Relaxed surfaces of TiNb2C3 (P-3m1)

Miller indices refer to the conventional cell with roughly a = 3.1 Å, c = 7.7 Å. A slab's termination, or an adsorbate's site, needn't be the most stable one. Unless it was free, the lattice is the bulk crystal's, which may come from another functional.

A (01-12) slab with CNb2Ti beyond the crystal's formula (C28Nb20Ti10), relaxed in r2SCAN:
58
Lattice="6.274 0 0 0 9.4014 0 0 0 23.6953" pbc="T T F"
C 3.137 3.156 7.303
C 0 6.298 7.338
C 0 3.137 7.363
C 3.137 9.33 7.41
C 0 9.363 7.443
Nb 1.499 4.614 7.513
Nb 4.775 4.614 7.513
Nb 1.59 1.538 7.56
Nb 4.684 1.538 7.56
Ti 1.479 7.932 7.566
Ti 4.795 7.932 7.566
C 1.571 1.53 9.628
C 4.704 1.53 9.628
Nb 3.137 3.148 9.649
C 1.569 4.697 9.584
C 4.705 4.697 9.584
Nb 0 6.275 9.63
C 1.571 7.875 9.618
C 4.703 7.875 9.618
Nb 0 3.124 9.686
Nb 3.137 6.288 9.748
Ti 0 9.392 9.713
Ti 3.137 9.37 9.692
C 0 0.032 11.833
C 3.137 0.05 11.822
Ti 1.584 1.57 11.848
Ti 4.69 1.57 11.848
Nb 1.558 4.667 11.823
Nb 4.716 4.667 11.823
C 0 6.271 11.848
C 3.137 6.271 11.848
C 0 3.108 11.863
C 3.137 3.09 11.873
Nb 1.558 7.875 11.872
Nb 4.716 7.875 11.872
Nb 3.137 6.254 13.947
Nb 0 0.016 14.009
Ti 0 3.15 13.982
Ti 3.137 3.171 14.003
Nb 3.137 9.394 14.046
C 1.571 1.61 14.067
C 4.704 1.61 14.067
C 1.571 4.666 14.078
C 4.703 4.666 14.078
Nb 0 6.266 14.065
C 1.569 7.844 14.111
C 4.705 7.844 14.111
Nb 1.59 1.602 16.135
Nb 4.684 1.602 16.135
Ti 1.479 4.609 16.129
Ti 4.795 4.609 16.129
Nb 1.499 7.927 16.182
Nb 4.775 7.927 16.182
C 0 0.004 16.332
C 0 3.178 16.252
C 3.137 3.211 16.286
C 0 6.243 16.357
C 3.137 9.385 16.392
